Relaxed surfaces of MgAl3 (R-3m)

Miller indices refer to the conventional cell with roughly a = 2.9 Å, c = 28.4 Å. A slab's termination, or an adsorbate's site, needn't be the most stable one. Unless it was free, the lattice is the bulk crystal's, which may come from another functional.

A (0001) slab (6 Al and 2 Mg atoms), relaxed in r2SCAN with the first 4 atoms held:
8
Lattice="2.9199 0 0 -1.46 2.5287 0 0 0 30.726" pbc="T T F"
Al 1.46 0.843 11.666
Mg 0 0 14.131
Al 0 1.686 16.595
Al 1.46 0.843 18.848
Al 0 0 7.188
Al 0 1.686 9.438
Al 0 0 21.077
Mg 0 1.686 23.544

A (10-14) slab (21 Al and 7 Mg atoms), relaxed in r2SCAN:
28
Lattice="2.9199 0 0 0 10.0197 0 0 0 28.6789" pbc="T T F"
Mg 1.46 7.476 6.902
Al 0 0.176 7.25
Al 1.46 2.558 7.375
Al 0 4.943 7.378
Mg 0 8.283 9.465
Al 1.46 0.89 9.612
Al 0 3.333 9.704
Al 1.46 5.741 9.662
Mg 1.46 9.136 11.927
Al 0 1.728 11.954
Al 1.46 4.152 11.983
Al 0 6.56 11.98
Mg 0 0 14.339
Al 1.46 2.61 14.331
Al 0 5.01 14.339
Al 1.46 7.409 14.348
Al 0 3.46 16.699
Al 1.46 5.868 16.696
Al 0 8.292 16.725
Mg 1.46 0.884 16.752
Al 1.46 4.279 19.017
Al 0 6.687 18.975
Al 1.46 9.13 19.066
Mg 0 1.737 19.214
Al 0 5.077 21.301
Al 1.46 7.461 21.304
Al 0 9.843 21.429
Mg 1.46 2.544 21.777

A (10-17) slab (42 Al and 14 Mg atoms), relaxed in r2SCAN:
56
Lattice="2.9199 0 0 0 22.2567 0 0 0 29.3282" pbc="T T F"
Mg 0 21.891 6.909
Al 0 8.759 7.954
Al 1.46 19.682 7.972
Al 0 17.414 8.421
Al 1.46 6.44 8.458
Al 0 4.122 8.824
Al 1.46 15.106 8.767
Mg 1.46 1.457 8.918
Mg 0 12.44 8.907
Al 1.46 10.085 9.935
Al 0 21.165 9.918
Al 0 7.708 10.532
Al 1.46 18.77 10.532
Al 0 16.357 10.944
Al 1.46 5.292 10.989
Mg 0 2.66 11.348
Mg 1.46 13.745 11.317
Al 1.46 0.174 11.985
Al 0 11.3 12.005
Al 1.46 8.962 12.572
Al 0 20.074 12.559
Al 0 6.584 13.09
Al 1.46 17.682 13.055
Mg 1.46 4.008 13.59
Mg 0 15.115 13.555
Al 0 1.474 14.132
Al 1.46 12.599 14.112
Al 0 10.257 14.664
Al 1.46 21.385 14.664
Al 1.46 7.914 15.216
Al 0 19.04 15.196
Mg 1.46 16.505 15.738
Mg 0 5.399 15.774
Al 0 13.93 16.238
Al 1.46 2.832 16.273
Al 0 0.44 16.769
Al 1.46 11.551 16.756
Al 0 9.213 17.323
Al 1.46 20.34 17.343
Mg 1.46 6.769 18.012
Mg 0 17.854 17.98
Al 1.46 15.222 18.339
Al 0 4.157 18.384
Al 1.46 1.744 18.796
Al 0 12.805 18.797
Al 1.46 10.429 19.393
Al 0 21.605 19.411
Mg 0 8.074 20.421
Mg 1.46 19.056 20.41
Al 0 16.392 20.504
Al 1.46 5.408 20.561
Al 0 3.1 20.907
Al 1.46 14.074 20.87
Al 1.46 0.832 21.356
Al 0 11.755 21.374
Mg 0 20.88 22.42

A (10-11) slab (36 Al and 12 Mg atoms), relaxed in r2SCAN:
48
Lattice="2.9199 0 0 0 18.9459 0 0 0 29.4322" pbc="T T F"
Al 0 14.223 7.423
Al 0 7.04 8.049
Al 1.46 16.5 8.033
Mg 0 0.097 8.12
Mg 1.46 9.566 8.109
Al 0 12.053 9.044
Al 1.46 2.565 9.082
Al 0 4.835 9.655
Al 1.46 14.363 9.849
Al 1.46 7.187 10.416
Al 0 16.673 10.444
Mg 1.46 0.219 10.82
Mg 0 9.693 10.807
Al 0 2.723 11.566
Al 1.46 12.213 11.552
Al 1.46 5.052 12.167
Al 0 14.551 12.264
Al 0 7.408 12.834
Al 1.46 16.87 12.886
Mg 0 0.44 13.428
Mg 1.46 9.918 13.419
Al 1.46 2.956 14.047
Al 0 12.446 14.091
Al 0 5.296 14.656
Al 1.46 14.775 14.776
Al 1.46 7.625 15.341
Al 0 17.115 15.385
Mg 1.46 0.685 16.004
Mg 0 10.153 16.013
Al 0 3.201 16.546
Al 1.46 12.663 16.598
Al 1.46 5.52 17.168
Al 0 15.019 17.266
Al 0 7.858 17.881
Al 1.46 17.348 17.866
Mg 0 0.906 18.613
Mg 1.46 10.378 18.625
Al 1.46 3.398 18.989
Al 0 12.884 19.016
Al 0 5.708 19.583
Al 1.46 15.236 19.778
Al 0 17.506 20.35
Al 1.46 8.018 20.388
Mg 1.46 1.028 21.312
Mg 0 10.505 21.323
Al 0 3.571 21.399
Al 1.46 13.031 21.383
Al 1.46 5.848 22.009
